Relaxed structures: CdNb on amorphous Al2O3

The learned potential PET-MAD made the oxide and the electrode by melting and quenching. DFT then relaxed the atoms toward forces of 0.1 eV/Å.

A periodic stack of oxide and electrode (Al58Cd31Nb30O87), relaxed in r2SCAN:
206
Lattice="10.5 0 0 0 10.5 0 0 0 27.4804" pbc="T T T"
O 7.667 8.403 0.009
Al 9.971 3.246 0.254
O 1.862 6.024 0.452
O 6.778 5.969 0.539
Al 0.194 6.282 0.6
O 9.101 1.783 0.917
O 1.285 3.17 0.924
O 6.594 3.378 1.017
O 4.524 1.566 1.132
O 4.062 4.469 1.053
Al 7.297 1.703 1.162
O 9.863 4.839 1.235
O 2.348 9.426 1.259
Al 9.939 0.277 1.438
Al 4.944 10.264 1.369
O 6.69 0.023 1.465
O 5.495 8.318 1.522
Al 7.415 8.938 1.684
Al 4.996 3.144 1.774
Al 2.797 5.453 1.787
O 0.167 7.582 1.845
O 0.856 0.968 2.155
Al 6.958 5.889 2.309
Al 1.75 8.183 2.318
O 9.011 9.563 2.391
O 3.065 7.064 2.596
Al 2.366 0.19 2.736
Al 1.396 2.78 2.651
O 7.755 7.441 2.672
O 7.504 1.855 3.005
Al 9.578 4.629 2.965
Al 4.712 7.552 3.025
O 4.135 10.224 2.967
O 7.847 4.59 3.102
O 2.154 4.553 3.187
O 5.448 5.953 3.195
Al 9.42 7.813 3.17
O 2.612 1.82 3.524
O 10.385 3.184 3.542
O 5.345 3.326 3.481
O 1.54 9.345 3.675
O 9.871 6.107 3.757
Al 7.114 3.281 4.082
Al 7.964 0.847 4.394
Al 4.885 4.66 4.599
O 4.884 8.388 4.568
Al 4.901 10.175 4.606
O 9.723 0.48 4.714
O 6.543 0.057 4.874
O 9.863 8.209 4.896
Al 10.082 2.223 5.04
Al 2.386 5.078 4.981
Al 0.368 9.641 5.009
O 8.334 2.491 5.231
O 3.885 6.047 5.239
Al 2.789 2.066 5.267
O 3.468 3.679 5.375
O 6.43 4.408 5.439
Al 10.102 6.473 5.478
O 3.653 0.515 5.657
O 1.133 5.818 5.824
O 1.118 2.267 5.852
Al 4.641 7.437 6.081
Al 7.179 5.624 6.407
O 8.844 5.827 6.462
O 1.23 9.762 6.491
O 6.16 6.922 6.77
Al 2.888 10.007 7.022
O 3.818 8.547 7.117
Cd 1.187 2.829 8.194
Cd 10.49 8.96 8.252
Cd 3.615 4.423 8.514
Cd 7.633 8.047 8.626
Cd 4.015 1.53 8.78
Cd 9.974 5.126 9.081
Cd 1.959 6.669 9.112
Cd 4.836 9.084 9.409
Cd 6.876 0.634 9.7
Cd 1.982 10.41 9.928
Cd 5.633 3.339 10.259
Cd 5.001 6.341 10.264
Cd 8.854 2.805 10.594
Nb 9.951 7.776 10.727
Cd 7.673 5.521 10.942
Cd 1.208 2.647 11.047
Nb 9.572 10.324 11.076
Nb 7.269 8.719 11.346
Cd 2.391 8.035 11.668
Cd 3.094 4.907 11.885
Nb 0.02 5.686 12.165
Cd 4.775 9.961 12.202
Nb 6.876 1.753 12.526
Nb 1.537 0.254 12.773
Nb 3.619 2.168 12.763
Nb 5.815 4.13 13.015
Nb 4.991 6.903 13.164
Nb 8 7.072 13.347
Nb 9.898 1.668 13.35
Nb 8.663 4.017 13.497
Nb 10.363 8.661 13.539
Nb 7.938 10.181 13.728
Nb 1.171 3.763 13.806
Nb 2.1 6.568 14.124
Nb 2.996 9.536 14.457
Nb 5.278 1.126 14.6
Nb 3.934 4.409 14.914
Nb 5.869 8.623 14.867
Nb 9.922 5.874 15.072
Nb 7.644 2.501 15.429
Nb 2.413 1.847 15.452
Cd 6.723 5.605 15.557
Nb 10.033 0.205 15.678
Nb 8.537 8.157 15.924
Nb 10.377 2.857 16.101
Nb 3.929 7.182 16.111
Cd 1.114 8.178 16.398
Nb 1.919 5.047 16.467
Nb 7.151 10.435 16.522
Nb 3.897 10.131 16.744
Cd 5.312 2.35 17.221
Cd 6.228 7.886 17.791
Cd 4.743 5.146 17.935
Cd 1.316 0.229 18.04
Cd 9.849 6.443 17.997
Cd 8.792 1.652 18.186
Cd 2.684 2.699 18.192
Cd 7.501 4.285 18.342
Cd 9.204 9.31 18.477
Cd 3.231 7.919 18.762
Cd 0.011 3.917 18.917
O 2.786 3.391 20.396
O 3.615 8.389 20.913
O 9.269 7.817 20.992
O 6.682 9.744 21.022
Al 8.113 4.102 21.078
Al 1.846 2.153 21.212
O 8.224 2.257 21.161
O 0.307 3.075 21.207
Al 2.389 4.924 21.157
O 6.18 7.307 21.223
O 1.458 6.495 21.323
Al 7.683 8.267 21.428
O 0.752 0.686 21.485
Al 5.171 8.857 21.512
Al 7.149 0.878 21.672
O 3.874 5.661 21.77
Al 9.757 1.616 21.92
Al 5.615 5.798 21.907
Al 10.261 6.729 21.9
O 9.464 5.107 21.953
O 6.721 4.458 22.114
Al 2.744 7.53 22.205
O 5.71 1.422 22.356
O 8.683 0.207 22.48
O 2.834 1.424 22.597
O 1.889 4.349 22.824
Al 1.672 0.099 22.861
Al 0.132 4.034 22.877
O 1.745 8.862 22.862
O 7.635 8.231 23.228
O 4.806 9.062 23.185
Al 4.398 1.852 23.339
O 10.031 2.469 23.448
O 4.503 3.598 23.691
Al 3.301 4.99 23.724
O 5.645 5.969 23.709
O 10.486 7.115 23.7
O 3.017 6.814 23.849
Al 8.39 9.711 23.888
Al 6.194 4.221 24.067
O 0.858 0.001 24.425
O 7.452 2.993 24.428
Al 6.689 7.214 24.359
Al 0.798 8.629 24.389
O 10.107 4.626 24.546
O 6.968 10.434 24.578
Al 5.349 9.749 24.655
O 4.566 0.884 24.887
Al 9.311 3.066 25.011
Al 9.567 6.206 24.969
O 9.505 8.985 25.037
O 7.857 6.247 25.175
Al 7.301 1.467 25.324
O 9.009 1.23 25.465
O 2.918 5.071 25.499
O 5.854 8.243 25.553
Al 3.046 6.864 25.651
O 2.058 8.391 25.848
Al 0.137 0.695 25.921
O 5.793 4.397 25.94
O 0.355 2.605 26.196
O 3.615 2.838 26.532
O 8.658 3.807 26.648
O 10.024 6.953 26.605
O 1.855 0.724 26.707
Al 4.675 1.39 26.684
Al 4.179 4.647 26.68
Al 9.217 8.572 26.72
O 6.464 1.516 26.827
O 4.369 6.626 26.842
Al 1.974 2.467 26.934
Al 2.581 9.674 27.021
Al 7.089 4.447 27.116
O 4.325 10.081 27.113
Al 5.949 7.466 27.243
O 10.138 9.983 27.321

A periodic stack of oxide and electrode (Al58Cd31Nb30O87), relaxed in r2SCAN:
206
Lattice="10.5 0 0 0 10.5 0 0 0 28.1952" pbc="T T T"
O 6.187 3.68 0.183
O 8.939 4.804 0.242
O 3.503 4.473 0.267
Al 2.757 6.182 0.272
O 4.083 1.541 0.436
O 6.216 6.158 0.444
Al 5.838 1.987 0.526
Al 2.894 2.841 0.673
O 1.819 10.096 0.821
Al 3.61 10.29 0.759
Al 7.312 4.884 1.048
O 1.1 6.231 1.022
Al 5.676 7.817 1.144
Al 1.136 8.259 1.067
O 9.829 8.438 1.298
Al 10.1 5.461 1.421
O 3.982 6.996 1.449
O 10.299 1.282 1.616
O 4.985 9.642 1.703
O 6.186 1.608 2.204
O 8.794 6.324 2.266
O 2.412 2.693 2.379
O 8.085 9.913 2.435
O 0.219 4.247 2.526
Al 0.618 2.527 2.567
O 6.636 7.781 2.611
O 7.317 4.273 2.694
O 1.929 8.125 2.696
Al 8.499 8.142 2.728
Al 6.34 10.351 2.72
Al 3.27 6.929 3.095
Al 9.343 0.585 3.15
O 2.683 5.296 3.45
Al 6.67 2.828 3.553
Al 3.096 3.584 3.843
Al 8.053 5.632 3.792
O 7.988 1.568 3.936
O 0.084 1.692 3.997
Al 0.818 5.115 4.124
O 10.156 9.608 4.133
O 4.791 3.084 4.154
Al 1.067 8.541 4.155
O 5.995 9.698 4.301
O 8.338 7.502 4.419
Al 6.127 7.788 4.402
O 4.237 7.549 4.467
O 9.532 5.03 4.633
O 6.405 5.954 4.602
O 0.95 6.848 4.771
O 1.56 3.618 4.9
O 7.187 3.473 5.262
O 2.132 9.297 5.315
Al 0.549 2.254 5.589
Al 7.954 1.83 5.749
Al 4.838 2.528 5.943
Al 3.433 8.215 5.941
O 3.274 1.76 5.98
Al 6.443 4.898 6.014
Al 10.028 9.943 5.997
Al 5.99 10.004 6.056
O 8.48 0.173 6.218
O 6.153 1.304 6.171
Al 8.24 7.493 6.227
O 6.637 8.275 6.22
O 9.501 2.841 6.324
O 0.814 0.671 6.391
Al 9.347 4.622 6.352
Al 2.652 0.216 6.476
O 4.272 9.657 6.534
Al 0.836 6.926 6.62
O 9.926 8.19 6.594
O 7.943 5.722 6.719
O 5.097 4.098 6.773
O 0.232 5.368 7.093
O 2.489 7.274 7.058
Cd 1.292 4.043 8.845
Cd 8.272 10.231 8.809
Cd 4.569 4.414 9
Cd 0.545 0.983 9.293
Cd 5.599 1.341 9.357
Cd 3.081 10.196 9.447
Cd 3.165 7.171 9.558
Cd 8.325 2.396 9.793
Cd 5.824 8.851 9.839
Cd 8.494 7.857 10.378
Cd 7.854 5.167 10.612
Cd 0.969 8.764 10.769
Cd 0.089 6.025 10.851
Nb 3.194 2.274 11.069
Nb 2.756 4.779 11.178
Nb 0.412 2.854 11.499
Nb 5.828 3.38 11.501
Nb 5.233 6.391 11.53
Cd 9.303 0.148 11.858
Cd 6.437 0.534 12.062
Nb 3.952 9.11 12.224
Nb 8.397 2.893 12.64
Nb 2.224 6.882 12.86
Cd 7.155 8.498 12.866
Nb 1.536 0.057 12.991
Nb 10.048 8.145 13.348
Nb 4.534 4.541 13.446
Nb 4 1.151 13.496
Nb 0.143 4.832 13.481
Nb 7.64 5.594 13.593
Nb 2.146 3.077 13.708
Nb 4.982 7.234 14.216
Nb 10.261 1.841 14.296
Nb 6.387 2.454 14.3
Nb 8.057 0.323 14.781
Nb 2.507 8.791 14.827
Nb 5.417 9.915 14.911
Nb 2.865 5.654 15.373
Nb 10.341 6.444 15.383
Nb 8.572 3.823 15.498
Nb 7.659 7.464 15.667
Nb 10.28 9.45 15.701
Nb 1.883 0.925 15.752
Cd 4.025 2.971 16.012
Nb 6.168 5.108 16.099
Nb 1.005 3.922 16.33
Nb 4.968 7.529 16.745
Cd 9.754 1.566 17.144
Cd 6.644 2.028 17.123
Cd 1.875 7.405 17.434
Cd 7.069 9.653 17.437
Cd 4.013 10.303 17.459
Cd 8.983 5.123 17.985
Cd 3.759 5.067 18.183
Cd 9.549 7.902 18.179
Cd 2.587 2.217 18.434
Cd 1.141 10.049 18.367
Cd 6.799 6.846 18.864
Cd 0.819 4.219 19.407
Cd 7.952 1.217 19.469
Cd 5.261 2.809 19.55
O 3.432 8.82 21.007
Al 10.103 1.064 21.055
O 1.532 5.544 21.231
O 6.441 7.484 21.173
O 0.214 2.7 21.253
O 0.469 9.94 21.381
Al 4.81 8 21.645
O 5.904 3.438 21.686
O 4.307 6.14 21.895
O 9.393 7.543 21.948
Al 2.046 9.324 21.866
Al 0.334 6.544 21.992
Al 5.596 5.016 22.341
Al 2.812 5.257 22.427
Al 7.65 7.328 22.406
O 9.198 0.617 22.525
O 1.484 7.775 22.649
Al 9.581 9.369 22.662
Al 0.355 3.497 22.793
O 6.789 0.988 22.972
O 2.165 3.643 22.994
O 5.201 9.123 23.026
Al 5.806 2.414 23.17
O 10.462 5.295 23.274
O 6.947 5.828 23.278
O 7.927 8.789 23.375
O 2.436 10.279 23.388
O 4.612 4.17 23.701
Al 8.391 1.713 23.756
O 4.362 1.5 23.866
Al 6.772 9.998 23.913
O 9.828 2.738 23.96
O 2.906 6.007 24.145
Al 4.132 10.082 24.064
Al 3.174 2.763 24.154
O 7.125 3.111 24.224
O 10.497 9.5 24.211
Al 2.048 7.506 24.26
Al 1.221 0.214 24.688
Al 7.118 4.772 24.763
O 1.772 1.843 24.982
Al 10.299 5.615 24.992
O 8.073 0.484 25.105
O 3.136 8.62 25.082
Al 4.057 5.133 25.198
O 0.627 7.165 25.255
O 5.584 9.928 25.3
O 8.638 5.203 25.569
O 3.139 3.712 25.756
Al 10.38 8.745 25.823
O 5.735 5.021 25.915
Al 1.548 3.063 26.241
O 0.458 4.462 26.236
O 0.872 10.194 26.414
Al 8.248 1.053 26.738
Al 3.372 8.129 26.72
O 9.155 8.056 26.755
O 9.082 2.497 26.919
Al 9.288 4.141 26.852
O 3.878 6.362 26.862
Al 5.9 9.864 27.013
O 6.586 0.938 27.504
O 4.248 9.421 27.504
Al 5.182 5.071 27.656
O 9.232 0.041 27.811
O 2.078 7.806 27.805
O 1.504 2.282 27.853
O 6.829 8.763 28.103
Al 8.666 8.907 28.148
Al 0.477 0.624 28.185

A periodic stack of oxide and electrode (Al58Cd31Nb30O87), relaxed in r2SCAN:
206
Lattice="10.5 0 0 0 10.5 0 0 0 27.9907" pbc="T T T"
O 4.057 5.245 0.035
O 4.708 2.315 0.122
O 10.275 7.3 0.245
O 6.884 4.04 0.317
O 5.989 10.266 0.305
Al 5.9 8.546 0.433
Al 5.199 4 0.564
O 0.491 1.595 0.69
Al 0.705 3.357 0.878
O 7.598 8.06 0.88
Al 2.547 5.263 0.996
Al 5.788 1.219 1.147
O 0.579 9.5 1.24
O 4.454 8.235 1.349
Al 8.012 3.498 1.492
O 7.469 1.759 1.744
O 2.308 3.605 1.701
O 9.764 3.881 1.765
O 1.767 6.516 1.972
Al 0.384 7.779 1.966
Al 0.875 0.519 2.093
O 4.881 4.029 2.364
O 4.804 1.392 2.638
O 9.338 6.879 2.659
Al 7.739 7.698 2.704
O 2.38 0.982 2.842
Al 3.446 2.756 2.787
O 6.174 6.783 2.764
Al 8.175 0.658 2.946
O 7.735 4.537 2.895
Al 4.629 7.685 2.965
O 9.952 0.652 3.11
Al 6.077 5.061 3.217
Al 9.456 5.142 3.249
O 7.588 9.486 3.157
Al 3.839 0.24 3.575
O 0.98 8.103 3.74
O 3.739 6.379 3.773
Al 1.917 6.496 3.792
O 0.597 5.245 4.036
O 4.405 9.125 4.03
O 2.9 3.279 4.436
O 8.007 1.228 4.606
O 7.641 7.533 4.752
Al 9.98 0.752 4.915
O 6.172 5.056 4.948
Al 7.649 9.258 4.979
O 3.851 0.922 5.184
O 10.441 2.426 5.155
O 8.949 5.02 5.209
Al 0.286 8.711 5.311
O 9.283 9.677 5.38
O 1.073 10.37 5.485
Al 1.464 3.215 5.584
Al 3.89 6.11 5.647
O 2.145 6.318 5.628
Al 7.534 6.054 5.659
Al 3.945 2.671 5.839
Al 0.416 5.847 5.825
Al 4.784 9.107 5.916
O 6.369 10.091 5.899
Al 7.037 1.39 6.101
O 4.96 7.388 6.129
O 5.685 2.539 6.235
Al 9.385 3.522 6.151
Al 2.519 0.417 6.348
O 10.29 7.369 6.269
O 4.155 4.498 6.434
Al 5.917 4.294 6.579
O 2.411 2.193 6.721
O 0.472 4.288 6.658
O 8.208 2.506 6.884
O 3.454 9.591 6.955
O 7.069 5.437 7.249
Cd 6.452 7.224 8.709
Cd 9.316 8.64 9.023
Cd 2.608 8.745 9.015
Cd 8.618 1.289 9.108
Cd 6.372 10.071 9.308
Cd 0.842 0.566 9.379
Cd 0.744 6.248 9.538
Cd 2.32 3.43 9.551
Cd 3.959 6.017 9.712
Cd 3.726 0.877 10.46
Cd 5.211 3.54 10.662
Cd 0.209 4.302 11.622
Cd 4.946 8.877 11.608
Cd 6.315 6.287 11.681
Cd 7.856 3.924 11.821
Cd 2.213 7.598 11.763
Cd 7.998 9.308 11.845
Nb 6.299 1.164 11.881
Cd 9.28 1.542 11.923
Cd 9.42 6.874 11.909
Cd 1.619 1.824 12.228
Cd 3.172 4.777 12.319
Cd 0.377 9.685 12.254
Nb 4.355 1.897 13.453
Nb 2.975 9.517 13.855
Nb 5.625 4.602 14.023
Cd 1.157 5.989 13.998
Nb 4.154 7.079 13.975
Nb 7.192 7.638 14.169
Nb 5.826 9.981 14.163
Nb 7.279 2.397 14.257
Nb 10.078 3.208 14.328
Nb 8.553 5.399 14.328
Nb 8.599 0.14 14.44
Nb 2.444 3.331 14.732
Nb 10.04 8.339 14.688
Nb 0.921 0.7 14.928
Nb 3.467 0.631 15.981
Nb 1.921 8.163 16.012
Nb 4.759 3.293 16.203
Nb 3.22 5.615 16.268
Nb 6.09 6.23 16.307
Nb 4.763 8.545 16.333
Nb 6.265 0.992 16.461
Nb 0.231 4.883 16.529
Nb 7.834 4.04 16.56
Nb 9.073 1.687 16.7
Nb 7.596 9.162 16.687
Nb 8.867 6.857 16.782
Nb 10.362 9.824 16.963
Nb 1.613 2.642 17.113
Cd 2.474 9.899 18.423
Cd 0.751 7.176 18.513
Nb 3.705 7.053 18.666
Cd 3.968 2.048 18.779
Cd 6.958 2.379 18.819
Nb 2.44 4.699 18.803
Cd 5.526 10.018 18.841
Cd 5.462 4.732 18.939
Cd 6.777 7.333 18.898
Cd 9.815 3.709 18.98
O 3.576 7.544 20.834
O 1.929 4.75 21.004
O 9.116 2.941 21.119
Al 2.168 6.485 21.174
O 5.393 10.001 21.151
Al 7.582 3.674 21.379
O 0.538 7.37 21.482
O 7.848 5.548 21.697
Al 4.146 8.944 21.738
O 1.026 2.049 21.758
O 6.103 2.505 21.754
O 2.575 9.882 21.794
Al 9.207 6.749 21.945
Al 6.266 0.731 22.02
Al 0.981 9.056 21.991
O 10.288 10.323 21.953
Al 9.787 1.649 22.098
O 3.392 2.487 22.225
Al 1.879 3.514 22.185
O 8.347 8.187 22.225
O 7.996 0.697 22.291
Al 2.333 1.026 22.39
Al 4.859 3.349 22.65
O 4.995 5.142 22.69
Al 8.797 9.72 22.751
Al 6.749 5.448 23.116
O 2.494 6.437 23.062
O 7.401 3.832 23.446
O 4.506 8.351 23.404
O 9.851 6.19 23.521
O 5.487 0.456 23.608
Al 4.232 6.536 23.7
O 0.965 8.655 23.739
O 9.898 2.302 23.835
Al 0.995 6.902 23.897
O 1.742 0.755 24.048
O 1.833 3.699 23.996
O 6.258 6.562 24.346
O 4.781 3.123 24.474
O 9.243 9.941 24.464
Al 8.472 3.012 24.621
Al 4.932 9.583 24.808
Al 0.538 10.052 24.843
Al 5.684 1.65 24.904
Al 1.013 2.216 24.874
Al 3.26 3.919 25.104
Al 9.429 5.862 25.245
O 3.783 5.657 25.305
O 7.438 1.618 25.354
O 6.695 9.269 25.405
O 0.627 6.347 25.567
O 9.031 4.267 25.666
Al 6.816 7.511 25.678
Al 8.102 10.422 25.729
O 4.617 0.651 25.861
O 3.906 8.536 25.907
O 0.228 1.086 26.011
O 8.486 7.165 26.135
O 2.568 2.685 26.177
O 0.96 9.196 26.364
Al 4.093 6.687 26.792
Al 3.537 1.423 27.019
Al 2.596 8.993 26.986
O 5.768 7.272 27.082
O 9.013 9.893 27.2
Al 0.935 6.467 27.255
Al 0.39 0.089 27.504
O 2.506 7.23 27.479
O 2.563 0.126 27.662
Al 8.875 8.161 27.651
O 1.169 4.825 27.882

A periodic stack of oxide and electrode (Al58Cd31Nb30O87), relaxed in r2SCAN:
206
Lattice="10.5 0 0 0 10.5 0 0 0 28.8705" pbc="T T T"
O 8.213 9.494 0.015
Al 3.946 1.147 0.232
O 4.857 2.674 0.21
Al 9.502 5.198 0.43
Al 2.278 5.398 0.422
O 5.909 7.378 0.387
Al 4.661 8.666 0.638
O 5.308 10.307 0.555
Al 6.496 3.061 0.744
O 8.894 3.492 0.721
Al 10.052 9.5 0.699
O 0.635 4.94 0.947
O 1.42 9.482 0.92
O 10.063 0.721 1.003
O 7.383 1.571 1.012
O 8.428 6.35 0.999
Al 7.021 10.372 0.951
O 2.449 7.005 1.179
Al 1.438 0.747 1.487
Al 6.827 6.28 1.525
O 6.035 4.643 1.608
Al 9.114 1.996 1.79
O 3.284 1.156 2.031
O 2.792 4.418 1.993
O 9.738 8.575 2.157
O 4.225 8.731 2.365
O 0.584 2.386 2.457
Al 1.088 4.1 2.497
Al 4.453 4.581 2.525
O 7.043 9.538 2.577
Al 3.104 7.392 2.764
Al 8.285 8.33 3.14
O 4.433 6.226 3.202
O 7.111 6.949 3.173
O 1.068 10.496 3.269
O 8.378 1.868 3.356
Al 3.911 1.808 3.54
Al 0.435 8.871 3.467
Al 5.433 9.525 3.456
O 4.81 3.371 3.744
O 5.363 0.753 3.882
O 0.311 4.637 3.905
O 1.775 7.745 3.862
Al 0.899 1.547 4.048
Al 5.752 6.746 4.331
Al 7.109 1.313 4.398
O 2.449 2.351 4.476
O 9.46 8.475 4.507
O 5.435 8.385 4.767
O 7.69 0.003 5.395
O 6.082 5.407 5.409
O 2.582 5.548 5.426
O 0.008 1.186 5.472
Al 5.423 3.73 5.498
O 6.781 2.601 5.586
Al 10.419 4.865 5.565
Al 1.821 7.092 5.629
Al 2.577 3.833 5.742
O 0.135 6.57 6.04
O 8.781 4.506 6.096
Al 9.434 7.869 6.194
Al 9.134 0.322 6.254
O 4.063 3.393 6.453
O 0.933 3.615 6.462
O 1.969 8.566 6.503
O 7.874 7.224 6.58
Al 7.404 5.572 6.673
Al 7.936 3.1 6.866
Cd 6.086 9.041 6.912
Al 0.384 2.042 7.044
O 9.891 9.4 7.009
O 9.077 1.844 7.309
O 6.912 4.238 7.728
Al 1.159 9.567 7.67
O 1.333 0.846 7.836
Cd 5.414 0.306 8.871
Cd 4.697 7.351 8.92
Cd 3.274 4.94 9.131
Cd 2.832 2.127 9.503
Cd 1.48 7.212 9.726
Cd 6.083 3.292 9.778
Cd 9.849 9.172 10.148
Cd 2.77 9.664 10.123
Cd 9.347 6.142 10.275
Cd 7.698 0.699 10.808
Cd 8.995 3.288 10.753
Cd 5.645 8.733 11.217
Nb 1.27 4.624 11.336
Nb 4.645 0.952 11.594
Nb 3.964 3.723 11.718
Cd 6.378 5.779 11.877
Nb 3.427 6.395 12.046
Cd 1.801 1.674 12.339
Cd 8.218 7.863 12.434
Nb 6.64 3.059 12.804
Nb 0.675 7.175 12.791
Cd 10.102 10.11 12.831
Nb 3.11 9.41 12.941
Nb 9.541 5.045 13.017
Nb 7.119 0.248 13.593
Nb 9.512 2.315 13.659
Nb 4.43 1.845 13.99
Nb 1.948 4.389 14.013
Nb 5.578 8.103 13.96
Nb 4.849 4.972 14.427
Nb 2.922 7.102 14.605
Nb 7.494 5.749 14.851
Nb 0.925 9.092 15.098
Cd 1.47 1.601 15.262
Nb 8.259 8.477 15.269
Nb 7.029 2.939 15.494
Nb 0.117 6.477 15.52
Nb 3.6 9.867 15.482
Nb 10.008 3.902 15.558
Nb 9.038 0.542 15.811
Nb 6.107 0.107 15.94
Nb 5.359 7.349 16.416
Nb 4.118 2.592 16.479
Nb 2.816 5.089 16.585
Nb 8.171 6.182 17.184
Nb 2.407 7.765 17.198
Nb 5.805 4.619 17.343
Cd 1.683 0.158 17.711
Cd 10.09 8.527 17.722
Cd 1.164 2.884 18.041
Cd 7.333 8.988 18.103
Cd 8.646 3.427 18.254
Cd 0.483 5.684 18.343
Cd 4.496 9.705 18.301
Cd 6.309 1.719 18.358
Cd 9.233 0.692 18.898
Cd 4.205 6.483 19.13
Cd 3.899 3.533 19.336
Cd 6.979 5.698 19.842
Cd 1.978 8.469 19.817
O 9.187 5.468 20.61
Al 10.049 4.053 21.289
Al 10.029 6.69 21.53
O 0.701 7.99 21.588
O 0.502 2.56 21.743
O 3.612 3.491 21.715
O 0.619 5.298 22.109
O 8.951 0.258 22.349
Al 2.253 2.45 22.314
Al 4.91 4.552 22.43
O 6.552 5.563 22.357
O 8.707 7.543 22.411
O 2.415 0.748 22.525
O 8.743 3.401 22.495
Al 9.636 1.793 22.666
O 3.755 5.753 23.113
Al 1.397 8.312 23.123
Al 9.013 9.214 23.083
Al 2.018 5.223 23.177
Al 7.502 4.356 23.306
O 3.065 8.802 23.301
Al 7.246 7.013 23.414
O 5.958 3.504 23.626
Al 3.478 0.107 23.705
O 1.971 3.535 23.793
O 5.622 7.542 24.008
O 0.119 9.185 23.96
O 1.665 6.764 24.076
Al 3.846 7.324 24.051
O 7.679 8.832 24.213
O 3.929 1.785 24.349
O 9.883 1.801 24.446
O 8.003 5.669 24.507
Al 5.558 2.269 24.904
O 4.628 9.933 24.905
Al 6.113 8.998 24.961
O 6.997 1.348 25.295
Al 3.044 3.23 25.266
Al 0.16 3.011 25.531
O 10.495 4.782 25.453
Al 8.675 1.097 25.632
O 2.718 5.015 25.729
Al 0.234 9.096 25.717
Al 1.22 6.096 25.788
O 3.56 7.583 25.814
O 10.339 7.314 25.864
Al 9.065 5.992 25.984
O 4.659 3.225 26.147
O 1.707 2.356 26.151
O 9.231 9.97 26.249
O 1.697 9.879 26.308
Al 4.001 9.288 26.59
O 9.34 2.372 26.733
O 5.817 8.729 26.724
Al 3.565 6.109 26.893
O 7.956 7.23 26.908
O 5.371 5.795 26.965
Al 2.153 0.913 27.103
O 3.862 0.484 27.317
Al 6.285 7.181 27.45
Al 8.805 8.669 27.454
O 9.19 5.036 27.556
O 1.811 6.518 27.608
Al 5.051 4.018 27.658
Al 8.523 3.435 27.804
O 6.814 3.65 27.951
O 10.432 8.442 28.165
O 3.501 8.511 28.21
O 3.612 4.895 28.306
Al 1.762 8.111 28.669
O 2.091 1.402 28.788
